Relaxed structures from a DFT study of interstitial O near the interface of amorphous Al2O3 on bixbyite In2O3(001)

They can include metastable forms and reference structures, such as a clean host or a free molecule. Learned potentials proposed many of the starting structures, and made any amorphous part.

A periodic cell (44 Al, 48 In and 138 O atoms), relaxed in r2SCAN:
230
Lattice="10.1571 0 0 0 10.1571 0 0 0 26.5713" pbc="T T T"
O 9.517 3.224 0.01
O 6.528 4.007 0.102
O 1.926 4.496 0.165
O 3.93 9.359 0.317
In 0.722 10.104 0.774
In 2.636 7.643 0.911
In 0.086 4.954 1.05
In 7.79 2.732 1.165
In 2.724 2.855 1.198
In 5.333 5.418 1.185
In 7.671 7.76 1.185
In 5.253 0.529 1.313
O 8.952 0.995 1.732
O 1.178 6.423 2.116
O 4.23 4.009 2.204
O 6.281 9.067 2.15
O 4 6.751 2.305
O 1.791 9.087 2.345
O 0.057 1.216 2.482
O 3.598 1.349 2.5
O 8.76 4.112 2.521
O 6.771 6.307 2.497
O 8.995 8.608 2.595
O 6.455 1.723 2.657
O 1.42 3.72 2.683
In 2.678 5.284 3.334
In 7.813 0.068 3.372
In 0.459 7.793 3.602
In 5.495 7.744 3.655
In 4.898 2.693 3.772
In 10.057 2.844 3.825
In 2.609 0.165 3.954
In 7.779 5.255 4.061
O 3.981 8.735 4.734
O 8.722 1.318 4.848
O 6.434 3.703 4.829
O 9.106 6.812 4.832
O 1.377 1.758 4.9
O 3.663 4.163 4.916
O 1.72 6.395 4.872
O 6.751 9.193 4.887
O 6.305 6.458 5.234
O 1.228 9.148 5.179
O 4.085 1.341 5.251
O 9.18 4.084 5.332
In 0.135 0.526 6.21
In 7.744 2.702 6.229
In 5.218 4.926 6.248
In 0.157 5.641 6.244
In 2.657 7.812 6.2
In 7.747 7.796 6.214
In 5.205 9.977 6.202
In 2.709 2.719 6.26
O 6.307 1.379 7.188
O 1.269 4.085 7.214
O 4.087 6.466 7.198
O 9.176 9.148 7.176
O 3.626 9.23 7.54
O 1.704 1.303 7.604
O 9.1 1.753 7.64
O 6.79 4.147 7.569
O 8.72 6.398 7.58
O 6.401 8.77 7.636
O 4.023 3.691 7.691
O 1.334 6.863 7.656
In 7.74 0.187 8.4
In 2.674 5.277 8.439
In 0.489 2.73 8.76
In 5.57 2.729 8.787
In 4.853 7.818 8.751
In 9.938 7.82 8.77
In 2.668 0.191 9.112
In 7.762 5.274 9.101
O 6.407 6.853 9.845
O 6.792 1.308 9.945
O 4.009 1.762 9.937
O 9.114 3.694 9.875
O 1.319 8.787 9.897
O 8.712 9.244 9.943
O 1.708 4.158 9.992
O 3.627 6.41 9.972
O 6.366 4.093 10.319
O 9.189 6.464 10.347
O 4.08 9.179 10.318
O 1.241 1.396 10.367
In 5.189 0.56 11.322
In 2.668 2.712 11.347
In 7.79 2.74 11.28
In 0.139 4.91 11.309
In 5.247 5.641 11.286
In 2.675 7.849 11.302
In 7.72 7.819 11.284
In 0.111 10.026 11.307
O 4.129 4.07 12.172
O 6.274 9.162 12.232
O 1.233 6.46 12.346
O 9.178 1.403 12.383
O 6.419 1.845 12.623
O 6.8 6.395 12.62
O 8.76 4.148 12.656
O 4.022 6.91 12.691
O 9.088 8.794 12.652
O 1.675 9.222 12.662
O 3.614 1.344 12.85
O 1.364 3.683 12.773
In 7.668 0.163 13.421
In 2.732 5.304 13.392
In 4.926 2.789 13.83
In 0.4 7.769 13.803
In 9.991 2.764 13.931
In 5.505 7.78 13.932
In 7.882 5.343 14.165
In 2.543 0.109 14.274
O 3.886 4.337 14.828
O 8.932 7.006 14.898
O 6.971 8.994 14.874
O 4.144 9.097 15
O 1.065 1.459 15.105
O 6.726 3.611 15.055
O 8.68 1.151 15.192
O 5.796 1.299 15.17
O 2.122 6.322 15.244
O 6.118 6.193 15.272
O 9.36 4.187 15.379
O 1.103 8.949 15.437
Al 7.257 2.042 15.762
Al 7.986 8.102 15.933
Al 4.762 0.216 16.057
Al 10.13 0.208 16.098
Al 6.005 4.752 16.231
O 3.341 1.23 16.311
Al 3.093 4.989 16.292
O 1.641 3.929 16.449
Al 1.717 7.363 16.659
Al 1.9 2.139 16.762
Al 0.083 4.805 16.763
O 9.12 9.084 16.913
O 4.637 4.108 17.153
O 0.18 6.535 17.245
O 7.04 7.638 17.343
O 7.468 4.887 17.361
O 0.598 1.121 17.545
O 7.324 2.109 17.523
O 5.638 9.983 17.5
O 3.033 6.252 17.593
O 1.437 8.576 17.985
Al 9.838 8.124 18.324
Al 8.019 3.503 18.407
O 9.792 3.985 18.385
Al 7.452 6.312 18.378
O 2.41 2.821 18.527
Al 5.859 8.433 18.456
Al 4.138 3.224 18.583
Al 6.532 0.871 18.673
O 4.181 8.216 18.937
O 5.928 6.486 19.215
Al 0.725 0.707 19.276
O 4.997 1.819 19.345
Al 3.799 6.406 19.293
Al 2.574 8.748 19.298
O 8.763 6.959 19.412
Al 1.092 3.587 19.487
O 6.82 9.428 19.547
O 9.728 9.508 19.612
O 6.897 3.929 19.681
O 4.184 4.565 19.714
O 2.422 0.277 19.759
O 7.713 1.465 19.975
O 2.179 7.233 20.097
O 0.274 2.172 20.21
Al 5.882 5.273 20.595
Al 8.208 9.858 20.631
Al 3.951 0.982 20.733
O 1.819 4.693 20.678
Al 6.509 2.568 20.872
O 4.381 6.338 21.188
Al 8.49 6.813 21.22
Al 1.544 6.312 21.44
O 3.095 2.365 21.536
Al 3.61 4.157 21.509
Al 9.32 2.274 21.639
O 5.596 1.181 21.663
O 7.246 5.704 21.672
O 3.735 9.444 21.71
O 5.437 3.902 21.765
O 7.847 8.395 21.769
O 9.988 6.15 21.927
O 9.122 0.537 22.006
O 7.789 2.98 22.055
Al 4.016 7.701 22.214
O 0.226 3.351 22.612
O 2.365 7.28 22.742
O 1.447 0.876 22.914
Al 1.898 2.725 22.96
Al 6.907 4.211 23.067
O 2.835 4.338 23.128
Al 2.908 10.104 23.115
Al 9.936 4.959 23.347
Al 6.941 8.278 23.343
Al 10.097 0.032 23.384
Al 5.803 1.161 23.397
O 5.219 7.742 23.515
O 0.122 8.539 23.921
O 4.177 0.831 23.984
O 6.901 9.994 23.979
O 6.165 2.704 24.126
O 8.414 4.657 24.114
O 6.101 5.364 24.137
O 0.921 5.757 24.44
O 7.978 7.323 24.366
Al 1.751 7.598 24.488
O 2.582 9.266 24.59
O 9.382 1.034 24.724
O 1.691 2.827 24.76
Al 4.862 6.335 24.904
Al 2.433 4.727 25.01
Al 7.493 5.781 25.239
O 3.163 6.732 25.329
Al 7.868 0.302 25.436
Al 9.434 7.773 25.392
Al 3.561 0.271 25.578
Al 0.294 2.191 25.588
Al 5.328 3.174 25.604
O 4.204 4.538 25.555
O 0.928 7.938 26.206
O 6.06 6.727 26.256
O 8.555 9.079 26.275
O 4.174 1.876 26.36
O 6.833 1.189 26.496
O 8.801 6.309 26.513

A periodic cell (88 Al, 96 In and 276 O atoms), relaxed in HSE06:
460
Lattice="10.1571 10.1571 0 -10.1571 10.1571 0 0 0 26.5713" pbc="T T T"
O -3.717 3.993 0.177
O -3.717 14.15 0.177
O 1.944 4.494 0.259
O 1.944 14.651 0.259
O -6.288 9.491 0.363
O 3.869 9.491 0.363
In -7.48 7.783 0.955
In 2.677 7.783 0.955
In -2.29 2.69 1.125
In 0.084 4.952 1.088
In 0.21 9.842 1.08
In -2.29 12.848 1.125
In 0.084 15.109 1.088
In 0.21 19.999 1.08
In 2.709 2.793 1.246
In -2.546 7.761 1.151
In 7.611 7.761 1.151
In 2.709 12.95 1.246
In -4.803 5.439 1.274
In 5.354 5.439 1.274
In -4.868 10.734 1.253
In 5.289 10.734 1.253
O -0.848 1.245 2.105
O 1.193 6.433 2.144
O -3.845 9.097 2.135
O 6.312 9.097 2.135
O -0.848 11.402 2.105
O 1.193 16.59 2.144
O -5.969 14.207 2.245
O 4.188 14.207 2.245
O -6.152 6.798 2.332
O 4.005 6.798 2.332
O -8.445 9.173 2.418
O 1.712 9.173 2.418
O -1.42 4.136 2.486
O -3.362 6.348 2.53
O -1.083 8.669 2.478
O -1.42 14.293 2.486
O -3.362 16.505 2.53
O -1.083 18.826 2.478
O -6.497 11.503 2.556
O 3.66 11.503 2.556
O -3.663 11.89 2.633
O 6.494 11.89 2.633
O 1.368 3.635 2.685
O 1.368 13.792 2.685
In 2.649 5.248 3.322
In -2.335 10.285 3.332
In 7.822 10.285 3.332
In 2.65 15.405 3.322
In -0.181 2.677 3.689
In -4.637 7.769 3.673
In 0.48 7.762 3.653
In 5.52 7.769 3.673
In -0.181 12.834 3.689
In 0.48 17.919 3.653
In -5.246 12.842 3.77
In 4.912 12.842 3.77
In -7.495 10.316 3.998
In 2.663 10.316 3.998
In -2.366 5.228 4.066
In -2.366 15.385 4.066
O 1.347 1.704 4.839
O -1.051 6.811 4.806
O -6.152 8.73 4.76
O 4.005 8.73 4.76
O 1.347 11.861 4.839
O -3.717 13.842 4.83
O 6.44 13.842 4.83
O -1.051 16.968 4.806
O 3.655 4.141 4.915
O 1.728 6.363 4.881
O -3.369 9.193 4.857
O 6.788 9.193 4.857
O -1.413 11.435 4.87
O 8.744 11.435 4.87
O 3.656 14.298 4.915
O 1.728 16.52 4.881
O -3.838 6.442 5.236
O 6.319 6.442 5.236
O -8.905 9.114 5.209
O 1.252 9.114 5.209
O -0.954 4.038 5.261
O -6.06 11.495 5.281
O 4.097 11.495 5.281
O -0.954 14.195 5.261
In 0.153 0.499 6.226
In -2.382 2.7 6.233
In 2.685 2.708 6.232
In 0.156 5.59 6.226
In -7.486 7.781 6.218
In -2.404 7.783 6.213
In 2.671 7.781 6.218
In 7.753 7.783 6.213
In -4.93 9.971 6.212
In 5.227 9.971 6.212
In 0.153 10.656 6.226
In -2.382 12.857 6.233
In 2.685 12.865 6.232
In -4.939 15.061 6.244
In 5.218 15.061 6.244
In 0.156 15.747 6.226
O 1.268 4.054 7.208
O -6.063 6.443 7.199
O 4.094 6.443 7.199
O -0.977 9.125 7.175
O -3.817 11.522 7.182
O 6.34 11.522 7.182
O 1.268 14.211 7.208
O -0.977 19.282 7.175
O -6.516 9.208 7.545
O 3.641 9.208 7.545
O -1.04 1.73 7.639
O -3.361 4.128 7.558
O -1.426 6.367 7.554
O 1.334 6.82 7.645
O -3.751 8.757 7.622
O 6.407 8.757 7.622
O -8.442 11.444 7.587
O 1.715 11.444 7.587
O -1.04 11.888 7.639
O -3.361 14.285 7.558
O -1.426 16.524 7.554
O 1.334 16.977 7.645
O -6.132 13.827 7.676
O 4.025 13.827 7.676
In 2.681 5.248 8.436
In -2.404 10.329 8.402
In 7.753 10.329 8.402
In 2.681 15.405 8.436
In 0.497 2.708 8.765
In -5.297 7.799 8.752
In -0.209 7.789 8.761
In 4.86 7.799 8.752
In -4.586 12.866 8.777
In 0.497 12.865 8.765
In 5.571 12.866 8.777
In -0.209 17.946 8.761
In -2.389 5.251 9.092
In -7.481 10.327 9.108
In 2.676 10.327 9.108
In -2.389 15.408 9.092
O -3.745 6.829 9.833
O 6.412 6.829 9.833
O -1.043 3.67 9.868
O 1.326 8.764 9.888
O -1.434 9.217 9.927
O 8.723 9.217 9.927
O -3.366 11.449 9.937
O 6.791 11.449 9.937
O -6.141 11.892 9.93
O 4.016 11.892 9.93
O -1.043 13.827 9.868
O 1.326 18.921 9.888
O 1.708 4.132 9.98
O 3.632 6.393 9.96
O 1.708 14.289 9.98
O 3.632 16.55 9.96
O -3.789 4.072 10.3
O -0.966 6.439 10.326
O -6.074 9.159 10.314
O 4.083 9.159 10.314
O -3.789 14.229 10.3
O -0.966 16.596 10.326
O 1.252 1.368 10.354
O 1.252 11.525 10.354
In -2.378 2.72 11.28
In 2.679 2.689 11.344
In 0.137 4.885 11.301
In -4.911 5.613 11.277
In 5.246 5.613 11.277
In -7.476 7.827 11.301
In -2.435 7.799 11.272
In 2.681 7.827 11.301
In 7.722 7.799 11.272
In 0.117 10.005 11.3
In -4.964 10.696 11.323
In 5.193 10.696 11.323
In 2.679 12.846 11.344
In -2.378 12.877 11.28
In 0.137 15.042 11.301
In 0.117 20.162 11.3
O -3.868 9.147 12.221
O 6.289 9.146 12.221
O -6.025 14.202 12.165
O 4.133 14.202 12.165
O 1.234 6.433 12.347
O 1.234 16.59 12.347
O -0.986 1.376 12.373
O -0.986 11.533 12.373
O -1.406 4.126 12.632
O -3.36 6.374 12.596
O -1.065 8.778 12.626
O -3.741 11.975 12.631
O 6.416 11.975 12.631
O -1.406 14.283 12.632
O -3.36 16.531 12.596
O -1.065 18.935 12.626
O 1.353 3.655 12.744
O -6.131 6.879 12.679
O 4.026 6.879 12.679
O -8.48 9.196 12.656
O 1.677 9.196 12.656
O 1.353 13.812 12.744
O -6.537 11.469 12.841
O 3.62 11.469 12.841
In 2.735 5.275 13.382
In -2.486 10.292 13.427
In 7.671 10.292 13.427
In 2.735 15.432 13.382
In 0.386 7.754 13.785
In 0.386 17.911 13.785
In -0.166 2.731 13.91
In -4.639 7.748 13.923
In 5.518 7.748 13.923
In -5.24 12.891 13.856
In -0.166 12.888 13.91
In 4.917 12.891 13.856
In -2.288 5.313 14.143
In -2.288 15.47 14.143
In -7.594 10.218 14.278
In 2.564 10.218 14.278
O 3.817 4.245 14.807
O 3.817 14.402 14.807
O -1.243 6.987 14.852
O -3.173 8.956 14.872
O 6.984 8.956 14.872
O -1.243 17.144 14.852
O -5.988 9.051 14.978
O 4.169 9.051 14.978
O 1.055 1.405 15.069
O -3.442 3.571 15.085
O 1.055 11.562 15.069
O -3.442 13.728 15.085
O -4.042 6.144 15.243
O 6.115 6.144 15.243
O 2.143 6.275 15.249
O -1.484 11.281 15.198
O 8.673 11.281 15.198
O -4.36 11.403 15.207
O 5.797 11.403 15.207
O 2.143 16.432 15.249
O -0.818 4.162 15.322
O -0.818 14.319 15.322
O 1.102 8.896 15.43
O 1.102 19.053 15.43
Al -2.907 12.158 15.788
Al 7.25 12.158 15.788
Al -2.158 8.067 15.942
Al 7.999 8.067 15.942
Al -0.018 0.169 16.085
Al -5.378 10.29 16.084
Al -0.018 10.326 16.085
Al 4.779 10.29 16.084
O -6.821 11.309 16.246
O 3.336 11.309 16.246
Al -4.131 4.741 16.251
Al 3.05 4.922 16.281
Al -4.131 14.898 16.251
Al 3.05 15.079 16.281
O 1.596 3.859 16.412
O 1.596 14.016 16.412
Al 1.915 2.081 16.717
Al 0.05 4.765 16.712
Al 1.665 7.287 16.665
Al 1.915 12.238 16.717
Al 0.05 14.922 16.712
Al 1.665 17.444 16.665
O -1.018 9.056 16.914
O -1.018 19.213 16.914
O -5.528 14.252 17.118
O 4.629 14.252 17.118
O 0.103 6.496 17.186
O 0.103 16.653 17.186
O -2.7 4.876 17.393
O -3.092 7.603 17.357
O 7.065 7.603 17.357
O -2.7 15.033 17.393
O 0.638 1.066 17.523
O 0.638 11.223 17.523
O 2.845 6.112 17.638
O -4.586 9.895 17.584
O 5.571 9.895 17.584
O -2.856 12.215 17.557
O 7.301 12.215 17.557
O 2.845 16.269 17.638
O 1.461 8.488 18.021
O 1.461 18.645 18.021
O -0.397 3.931 18.308
O -0.397 14.088 18.308
Al -2.163 3.473 18.409
Al -2.565 6.321 18.4
Al -0.296 8.136 18.354
Al -2.163 13.63 18.409
Al -2.565 16.478 18.4
Al -0.296 18.293 18.354
O 2.453 2.77 18.461
O 2.453 12.927 18.461
Al -4.302 8.295 18.577
Al 5.855 8.295 18.577
Al -5.987 13.358 18.558
Al 4.17 13.358 18.558
Al -3.649 10.97 18.718
Al 6.508 10.97 18.718
O -6.014 7.988 18.974
O 4.143 7.988 18.974
Al 1.096 3.585 19.342
Al -7.557 8.707 19.347
Al 2.6 8.707 19.347
Al -9.395 10.859 19.264
Al 0.762 10.859 19.264
Al 1.096 13.742 19.342
Al 3.356 6.215 19.393
O -3.944 6.593 19.401
O 6.213 6.593 19.401
O -1.254 6.953 19.446
O -5.148 11.97 19.38
O 5.01 11.97 19.38
Al 3.356 16.372 19.393
O -1.254 17.11 19.446
O -3.337 9.407 19.595
O 6.82 9.407 19.595
O -0.416 9.536 19.6
O -0.416 19.693 19.6
O -3.221 3.905 19.724
O 4.29 4.564 19.656
O -3.221 14.062 19.724
O 4.29 14.721 19.656
O -7.698 10.415 19.762
O 2.459 10.415 19.762
O -2.441 11.6 20.046
O 7.716 11.6 20.046
O 0.301 2.189 20.157
O 1.882 4.877 20.242
O 0.301 12.346 20.157
O 1.882 15.034 20.242
O 2.117 7.322 20.305
O 2.117 17.479 20.305
Al -4.211 5.313 20.596
Al -4.211 15.471 20.596
Al -1.916 9.832 20.654
Al 8.241 9.832 20.654
Al -6.225 11.174 20.776
Al 3.932 11.174 20.776
Al -3.668 12.725 20.919
Al 6.489 12.725 20.919
O -5.868 6.261 21.214
O 4.289 6.261 21.214
Al -1.587 6.783 21.251
Al -1.587 16.94 21.251
Al 3.692 4.245 21.414
Al 3.692 14.402 21.414
O -7.057 12.637 21.509
O 3.1 12.637 21.509
Al -0.897 2.264 21.55
Al 1.671 6.162 21.637
Al -0.897 12.421 21.55
Al 1.671 16.319 21.637
O -2.844 5.677 21.733
O -4.624 11.389 21.738
O 5.533 11.389 21.738
O -2.844 15.834 21.733
O -2.256 8.372 21.796
O 7.901 8.372 21.796
O -6.416 9.502 21.781
O 3.742 9.502 21.781
O -4.706 14.106 21.788
O 5.451 14.106 21.788
O -0.098 6.12 21.996
O -0.973 10.693 22.012
O 9.184 10.693 22.012
O -0.098 16.277 21.996
O -2.399 2.945 22.111
O -2.399 13.102 22.111
Al -6.167 7.72 22.193
Al 3.991 7.72 22.193
O 0.146 3.391 22.487
O 0.146 13.548 22.487
O 2.491 4.676 22.68
O 2.491 14.833 22.68
Al 1.823 2.863 22.807
Al 1.823 13.02 22.807
O 2.407 7.351 22.866
O 2.407 17.508 22.866
O -8.656 11.137 22.952
O 1.501 11.137 22.952
Al -3.211 4.243 23.086
Al -3.211 14.401 23.086
Al -7.212 10.163 23.21
Al 2.945 10.163 23.21
Al -3.211 8.309 23.338
Al 6.946 8.309 23.338
Al 0.012 0.09 23.405
Al -0.184 4.958 23.395
Al 0.012 10.247 23.405
Al -0.184 15.115 23.395
O -4.928 7.739 23.483
O 5.229 7.739 23.483
Al -4.422 11.359 23.482
Al 5.735 11.359 23.482
O 0.125 8.588 23.965
O -3.251 10.035 23.982
O 6.906 10.035 23.982
O 0.125 18.745 23.965
O -6.04 11.087 24.133
O 4.117 11.087 24.133
O -1.713 4.697 24.162
O -4.02 5.397 24.18
O -3.99 12.898 24.176
O 6.167 12.898 24.176
O -1.713 14.854 24.162
O -4.02 15.554 24.18
O -2.199 7.412 24.441
O -2.199 17.569 24.441
Al 1.769 7.711 24.544
Al 1.769 17.868 24.544
O 1.642 3.163 24.587
O 0.87 5.881 24.557
O 1.642 13.321 24.587
O 0.87 16.038 24.557
O -7.647 9.358 24.662
O 2.51 9.358 24.662
O -0.662 1.065 24.784
O -0.662 11.222 24.784
Al -5.321 6.356 24.898
Al 4.836 6.356 24.898
Al 2.324 4.869 25.151
Al -2.649 5.837 25.243
Al 2.324 15.026 25.151
Al -2.649 15.994 25.243
O 4.106 4.592 25.29
O 4.106 14.749 25.29
Al -0.694 7.798 25.404
Al -2.226 10.517 25.38
Al 7.931 10.517 25.38
Al -0.694 17.955 25.404
O 3.146 6.821 25.465
O 3.146 16.978 25.465
Al 0.469 2.265 25.58
Al 0.47 12.422 25.58
Al -4.893 13.435 25.584
Al 5.264 13.435 25.584
Al -6.927 10.641 25.758
Al 3.23 10.641 25.758
O -4.125 6.724 26.296
O 6.032 6.724 26.296
O 0.889 8.089 26.335
O -1.534 9.164 26.323
O 8.623 9.164 26.323
O 0.889 18.246 26.335
O -5.942 12.172 26.442
O 4.215 12.172 26.442
O -1.359 6.36 26.542
O -8.566 11.341 26.535
O -3.207 11.324 26.531
O 1.591 11.341 26.535
O 6.95 11.324 26.531
O -1.359 16.517 26.542
O -0.576 3.227 26.568
O -0.576 13.384 26.568
